Relaxed point defects in Ba2NiH4 (Pnma)

Each is one defect in a periodic cell, named by the atoms that it adds and removes. Nearby atoms may have rearranged, and its site needn't be the most stable one. Unless it was free, the lattice is the bulk crystal's, which may come from another functional.

One Ba vacancy (Ba31H64Ni16, net moment 2 μB), relaxed in r2SCAN+rVV10:
111
Lattice="-7.8384 0 9.8481 0 0 -19.6962 15.6767 -11.1483 -9.8481" pbc="T T T"
Ba 12.904 -9.755 -25.576
H 10.639 -9.755 -24.077
Ba 11.637 -9.755 -21.316
H 9.369 -8.265 -21.143
Ba 6.819 -7.165 -20.882
H 9.219 -6.964 -18.981
H 1.381 -1.397 -18.981
Ni 13.681 -9.755 -18.882
Ni 5.842 -4.2 -18.921
Ba 8.956 -9.755 -18.721
H 12.094 -9.755 -18.622
H 4.263 -4.186 -18.57
H 14.283 -11.079 -18.168
H 6.399 -5.534 -18.198
H 6.402 -8.441 -18.128
Ba 4.041 -6.972 -18.094
Ba 7.93 -6.971 -16.403
Ba 0.092 -1.39 -16.403
H 10.331 -11.097 -16.267
H 10.331 -8.413 -16.267
H 2.459 -5.522 -16.291
H 2.475 -2.863 -16.287
H 0.308 -4.163 -15.89
H 8.201 -9.755 -15.848
Ba 5.005 -4.229 -15.751
Ni 9.787 -9.755 -15.556
Ni 1.886 -4.191 -15.563
Ba 13.141 -9.755 -15.477
H 5.262 -6.992 -15.458
H 10.417 -9.755 -14.07
H 2.535 -4.207 -14.089
Ni 5.901 -6.997 -13.983
Ni -1.937 -1.365 -13.983
Ba 2.699 -7.008 -13.728
H 7.482 -6.99 -13.684
H -0.357 -1.371 -13.684
Ba 7.748 -9.755 -13.154
H 5.332 -8.314 -13.234
H 5.302 -5.683 -13.245
Ba -0.122 -4.127 -13.159
H -2.536 -2.678 -13.245
H -2.507 -0.048 -13.234
Ba 11.689 -9.755 -11.478
Ba 3.846 -4.142 -11.454
H 9.261 -8.303 -11.366
H 1.469 -5.646 -11.37
H 1.427 -2.711 -11.368
H -6.308 -0.097 -11.295
H 3.652 -6.942 -10.929
H -4.186 -1.419 -10.929
Ba 6.691 -6.978 -10.823
Ba -1.147 -1.383 -10.823
Ni 2.083 -6.936 -10.581
Ni -5.755 -1.425 -10.581
H 6.467 -9.755 -10.518
H -1.327 -4.22 -10.539
H 9.208 -6.965 -9.158
H 1.37 -1.396 -9.158
Ni 5.842 -4.161 -9.073
Ni 13.643 -9.755 -9.009
Ba 8.976 -9.755 -8.896
Ba 1.115 -4.199 -8.891
H 12.059 -9.755 -8.706
H 4.263 -4.175 -8.722
H 6.401 -5.507 -8.366
H -1.437 -2.855 -8.366
H 14.24 -11.069 -8.28
H 6.444 -8.431 -8.32
Ba 4.04 -7.028 -8.17
Ba -3.798 -1.334 -8.17
Ba 7.909 -6.919 -6.54
Ba 0.071 -1.443 -6.54
H 10.261 -8.359 -6.36
H 2.475 -5.498 -6.439
H 2.459 -2.839 -6.443
H 8.226 -9.755 -6.274
H 0.308 -4.199 -6.042
Ba 5.005 -4.132 -5.903
Ni 9.74 -9.755 -5.731
Ni 1.886 -4.17 -5.715
H 5.261 -6.929 -5.646
H -2.578 -1.432 -5.646
Ni 5.876 -6.821 -4.167
H 2.535 -4.154 -4.241
Ni -1.962 -1.54 -4.167
Ba 2.771 -6.965 -3.959
Ba -5.067 -1.396 -3.959
H 7.468 -6.789 -3.902
H -0.37 -1.572 -3.902
H 5.309 -5.512 -3.45
H -2.529 -2.849 -3.45
H 5.241 -8.12 -3.402
H -2.597 -0.241 -3.402
Ba -0.122 -4.234 -3.311
Ba 3.846 -4.22 -1.606
H 1.427 -5.65 -1.52
H 1.469 -2.715 -1.522
H -6.415 -0.058 -1.518
Ba -1.019 -1.196 -1.185
H 3.583 -6.985 -1.1
H -4.256 -1.376 -1.1
Ni 2.001 -6.976 -0.789
Ni -5.837 -1.385 -0.789
H -1.327 -4.141 -0.691
H 6.421 -9.755 -0.622
Ba 1.115 -4.163 0.957
H -1.44 -2.827 1.498
Ba -3.797 -1.389 1.602
H -5.415 -0.003 3.488
H -2.577 -1.369 4.238
Ba -5.14 -1.353 5.969
